Relaxed structures from a DFT study of the aqueous cleavage of the Si-O bond of SiF3-OSiF3 (a cluster model of SiO2) by HF2⁻; 3 further explicit waters

They can include metastable forms and fragments. Learned potentials proposed many of the starting structures.

The reactants' complex (8 F, 7 H, 4 O and 2 Si atoms, charge -1, singlet), relaxed in B3LYP-D4 in a continuum of water:
21
pbc="F F F"
F 1.819 1.495 0.584
Si 1.897 0.736 -0.796
F 3.429 0.835 -1.207
F 1.127 1.525 -1.927
O 1.571 -0.836 -0.757
Si 0.392 -1.921 -0.789
F 1.081 -3.298 -1.174
F -0.317 -2.206 0.591
F -0.681 -1.659 -1.918
F -0.619 0.412 2.271
F -0.601 0.453 -0.087
O 1.779 -0.962 2.793
O -3.234 -0.058 -0.638
O -1.376 3.057 -0.451
H -0.623 0.435 1.258
H 0.929 -0.506 2.638
H 1.581 -1.897 2.634
H -2.282 0.098 -0.463
H -3.299 -1.012 -0.791
H -1.095 2.121 -0.364
H -1.479 3.189 -1.405

The products' complex (8 F, 7 H, 4 O and 2 Si atoms, charge -1, singlet), relaxed in B3LYP-D4 in a continuum of water:
21
pbc="F F F"
F -1.691 -3.371 -0.44
Si -2.479 -2.214 0.307
F -3.898 -2.854 0.647
F -2.819 -1.089 -0.771
O -1.875 -1.706 1.684
Si 1.35 -0.602 0.328
F -0.078 -1.106 -0.45
F 1.873 -2.182 0.547
F 2.666 0.051 1.142
F 0.474 -0.667 1.824
F 2.138 -0.469 -1.156
O -1.412 1.445 -1.39
O 0.721 1.142 0.14
O 2.482 3.006 -0.508
H 3.213 2.632 -1.025
H -0.083 1.268 -0.449
H -1.988 2.166 -1.091
H -1.935 0.635 -1.26
H 2.906 3.378 0.282
H -0.967 -1.297 1.745
H 1.402 1.836 -0.106

An intermediate (8 F, 7 H, 4 O and 2 Si atoms, charge -1, singlet), relaxed in B3LYP-D4 in a continuum of water:
21
pbc="F F F"
F 0.982 2.528 -1.043
Si 1.617 1.068 -0.936
F 1.372 0.425 -2.381
F 3.194 1.312 -0.869
O 1.034 0.147 0.182
Si 0.82 0.303 1.943
F 2.285 -0.501 2.218
F -0.694 1.101 1.658
F 1.613 1.812 1.911
F 0.548 0.437 3.609
F -0.014 -1.206 1.925
O -2.137 1.038 -0.551
O -1.538 -0.977 -1.905
O -0.462 -2.567 -0.303
H -0.276 -2.07 0.533
H -1.578 1.074 0.267
H -1.969 1.869 -1.024
H -0.879 -0.739 -2.582
H -1.774 -0.104 -1.358
H -1.061 -3.289 -0.056
H -1.083 -1.663 -1.239

An intermediate (8 F, 7 H, 4 O and 2 Si atoms, charge -1, singlet), relaxed in B3LYP-D4 in a continuum of water:
21
pbc="F F F"
F -2.934 -2.382 -0.94
Si -2.715 -1.429 0.309
F -2.175 -2.326 1.5
F -4.176 -0.977 0.748
O -1.797 -0.202 -0.077
Si -1.047 1.111 0.653
F -1.832 0.768 2.124
F -1.82 2.545 0.574
F -0.276 1.458 -0.822
F 0.087 -2.625 -0.532
F 3.423 -0.173 -1.275
O 0.85 -0.782 -1.949
O 2.881 1.483 0.383
O 0.452 0.98 1.369
H 0.401 -1.863 -1.104
H 0.413 0.039 -1.64
H 1.807 -0.627 -1.786
H 2.854 2.368 -0.015
H 3.199 0.547 -0.57
H 0.444 0.772 2.315
H 1.963 1.315 0.736

An intermediate (8 F, 7 H, 4 O and 2 Si atoms, charge -1, singlet), relaxed in B3LYP-D4 in a continuum of water:
21
pbc="F F F"
F -1.699 -2.598 1.733
Si -1.545 -1.116 1.164
F -1.797 -0.162 2.415
F -2.812 -0.907 0.219
O -0.217 -0.855 0.379
Si 1.497 -0.855 0.739
F 1.694 -2.481 0.389
F 1.166 -1.172 2.369
F 3.126 -0.619 1.086
F 1.797 -0.424 -0.894
F -1.547 1.38 -2.217
O 1.294 1 1.125
O -0.817 2.226 0.266
O -0.064 -0.431 -2.784
H -0.932 0.596 -2.461
H 2.084 1.541 0.965
H 0.489 1.492 0.745
H -1.09 1.956 -0.639
H -0.709 3.189 0.226
H 0.617 -0.481 -2.069
H -0.534 -1.28 -2.756

An intermediate (8 F, 7 H, 4 O and 2 Si atoms, charge -1, singlet), relaxed in B3LYP-D4 in a continuum of water:
21
pbc="F F F"
F -1.23 1.426 -3.111
Si -0.962 1.127 -1.57
F -2.239 0.325 -1.08
F -0.966 2.552 -0.876
O 0.423 0.387 -1.363
Si 1.163 -1.075 -1.67
F -0.155 -1.603 -2.575
F 2.134 -1.253 -2.961
F 2.497 -0.587 -0.749
F 0.943 -2.33 -0.64
F -1.895 1.852 3.195
O 2.011 0.915 1.53
O -0.709 0.683 1.44
O -1.13 -2.014 1.327
H 2.272 0.44 0.715
H 0.275 0.79 1.502
H 2.304 1.829 1.39
H -1.391 1.352 2.47
H -0.876 -0.292 1.433
H -0.477 -2.316 0.67
H -1.99 -2.208 0.923
